Relaxed surfaces of Ba2Ra2O7 (P4/nmm)

Miller indices refer to the conventional cell with roughly a = 3.9 Å, c = 26.6 Å. A slab's termination, or an adsorbate's site, needn't be the most stable one. Unless it was free, the lattice is the bulk crystal's, which may come from another functional.

A (001) slab (4 Ba, 14 O and 4 Ra atoms), relaxed in r2SCAN:
22
Lattice="3.903 0 0 0 3.903 0 0 0 40.4073" pbc="T T F"
O 0.976 0.976 7.973
Ra 2.927 2.927 8.717
O 0.976 0.976 9.468
O 2.927 2.927 11.401
Ba 0.976 0.976 12.132
O 2.927 2.927 12.882
O 0.976 0.976 14.812
Ra 2.927 2.927 15.62
O 0.976 0.976 16.289
O 2.927 2.927 18.836
Ba 0.976 0.976 18.862
Ba 2.927 2.927 21.545
O 0.976 0.976 21.572
O 2.927 2.927 24.118
Ra 0.976 0.976 24.788
O 2.927 2.927 25.595
O 0.976 0.976 27.525
Ba 2.927 2.927 28.276
O 0.976 0.976 29.006
O 2.927 2.927 30.939
Ra 0.976 0.976 31.69
O 2.927 2.927 32.434

A (001) slab (8 Ba, 28 O and 8 Ra atoms), relaxed in r2SCAN with the first 22 atoms held:
44
Lattice="3.903 0 0 0 3.903 0 0 0 66.9331" pbc="T T F"
Ba 2.927 2.927 21.545
O 0.976 0.976 21.571
O 2.927 2.927 24.118
Ra 0.976 0.976 24.787
O 2.927 2.927 25.595
O 0.976 0.976 27.52
Ba 2.927 2.927 28.272
O 0.976 0.976 29.001
O 2.927 2.927 30.961
Ra 0.976 0.976 31.716
O 2.927 2.927 32.447
O 0.976 0.976 34.486
Ra 2.927 2.927 35.217
O 0.976 0.976 35.972
O 2.927 2.927 37.932
Ba 0.976 0.976 38.662
O 2.927 2.927 39.414
O 0.976 0.976 41.338
Ra 2.927 2.927 42.146
O 0.976 0.976 42.815
Ba 0.976 0.976 45.388
O 2.927 2.927 45.362
O 0.976 0.976 7.973
Ra 2.927 2.927 8.717
O 0.976 0.976 9.468
O 2.927 2.927 11.401
Ba 0.976 0.976 12.132
O 2.927 2.927 12.882
O 0.976 0.976 14.812
Ra 2.927 2.927 15.62
O 0.976 0.976 16.289
O 2.927 2.927 18.836
Ba 0.976 0.976 18.862
O 0.976 0.976 48.097
Ba 2.927 2.927 48.071
O 2.927 2.927 50.644
Ra 0.976 0.976 51.314
O 2.927 2.927 52.121
O 0.976 0.976 54.051
Ba 2.927 2.927 54.801
O 0.976 0.976 55.532
O 2.927 2.927 57.465
Ra 0.976 0.976 58.216
O 2.927 2.927 58.96
